Relaxed crystal structures

ScSnTe3 (P21/m), relaxed in r2SCAN+rVV10:
{"group": "P2_1/m", "cell": {"a": 7.439, "b": 4.144, "c": 10.272, "beta": 90.46}, "sites": [["Sc", "2e", 0.0728, 0.25, 0.3272], ["Sn", "2e", 0.4256, 0.25, 0.7049], ["Te", "2e", 0.0805, 0.25, 0.8333], ["Te", "2e", 0.3829, 0.25, 0.1545], ["Te", "2e", 0.7593, 0.25, 0.5022]]}

YSiTe3 (P21/m), relaxed in r2SCAN+rVV10:
{"group": "P2_1/m", "cell": {"a": 7.457, "b": 3.993, "c": 10.495, "beta": 92.29}, "sites": [["Y", "2e", 0.08, 0.25, 0.3315], ["Si", "2e", 0.3944, 0.25, 0.7222], ["Te", "2e", 0.1026, 0.25, 0.8476], ["Te", "2e", 0.4213, 0.25, 0.1642], ["Te", "2e", 0.7382, 0.25, 0.4816]]}

YGeTe3 (P21/m), relaxed in r2SCAN+rVV10:
{"group": "P2_1/m", "cell": {"a": 7.537, "b": 4.074, "c": 10.443, "beta": 92.7}, "sites": [["Y", "2e", 0.0735, 0.25, 0.3291], ["Ge", "2e", 0.408, 0.25, 0.7227], ["Te", "2e", 0.1063, 0.25, 0.8506], ["Te", "2e", 0.4049, 0.25, 0.158], ["Te", "2e", 0.7442, 0.25, 0.4896]]}

ScSiTe3 (P21/m), relaxed in r2SCAN+rVV10:
{"group": "P2_1/m", "cell": {"a": 7.223, "b": 3.883, "c": 10.31, "beta": 92.04}, "sites": [["Sc", "2e", 0.076, 0.25, 0.3365], ["Si", "2e", 0.4011, 0.25, 0.7151], ["Te", "2e", 0.093, 0.25, 0.837], ["Te", "2e", 0.4068, 0.25, 0.1686], ["Te", "2e", 0.7444, 0.25, 0.4864]]}

ScSbTe3 (P21/m), relaxed in r2SCAN+rVV10:
{"group": "P2_1/m", "cell": {"a": 7.415, "b": 4.154, "c": 10.501, "beta": 90.23}, "sites": [["Sc", "2e", 0.0709, 0.25, 0.3318], ["Sb", "2e", 0.4177, 0.25, 0.7033], ["Te", "2e", 0.0802, 0.25, 0.8339], ["Te", "2e", 0.3936, 0.25, 0.1566], ["Te", "2e", 0.7644, 0.25, 0.5055]]}

YGeTe3 (C2/m), relaxed in r2SCAN+rVV10:
{"group": "C2/m", "cell": {"a": 20.794, "b": 4.077, "c": 7.533, "beta": 97.37}, "sites": [["Y", "4i", 0.1643, 0, 0.5533], ["Ge", "4i", 0.3642, 0, 0.9375], ["Te", "4i", 0.4278, 0, 0.6468], ["Te", "4i", 0.0762, 0, 0.8626], ["Te", "4i", 0.2452, 0, 0.2427]]}

YGeTe3 (P21/m), relaxed in r2SCAN:
{"group": "P2_1/m", "cell": {"a": 7.583, "b": 4.1, "c": 10.683, "beta": 93.19}, "sites": [["Y", "2e", 0.073, 0.25, 0.3321], ["Ge", "2e", 0.408, 0.25, 0.7218], ["Te", "2e", 0.1076, 0.25, 0.8442], ["Te", "2e", 0.4028, 0.25, 0.1636], ["Te", "2e", 0.7467, 0.25, 0.489]]}

ScSnTe3 (P21/m), relaxed in r2SCAN:
{"group": "P2_1/m", "cell": {"a": 7.473, "b": 4.176, "c": 10.54, "beta": 90.55}, "sites": [["Sc", "2e", 0.072, 0.25, 0.3303], ["Sn", "2e", 0.4263, 0.25, 0.7008], ["Te", "2e", 0.082, 0.25, 0.8254], ["Te", "2e", 0.3827, 0.25, 0.1629], ["Te", "2e", 0.7609, 0.25, 0.5028]]}

YAsTe3 (P21/m), relaxed in r2SCAN+rVV10:
{"group": "P2_1/m", "cell": {"a": 7.351, "b": 4.158, "c": 10.583, "beta": 90.64}, "sites": [["Y", "2e", 0.0762, 0.25, 0.3338], ["As", "2e", 0.4059, 0.25, 0.7165], ["Te", "2e", 0.0973, 0.25, 0.8443], ["Te", "2e", 0.4238, 0.25, 0.1571], ["Te", "2e", 0.7395, 0.25, 0.4968]]}

ScAsTe3 (P21/m), relaxed in r2SCAN+rVV10:
{"group": "P2_1/m", "cell": {"a": 7.154, "b": 4.035, "c": 10.418, "beta": 90.64}, "sites": [["Sc", "2e", 0.0719, 0.25, 0.3393], ["As", "2e", 0.4117, 0.25, 0.7118], ["Te", "2e", 0.0879, 0.25, 0.8342], ["Te", "2e", 0.4066, 0.25, 0.1607], ["Te", "2e", 0.7478, 0.25, 0.5005]]}
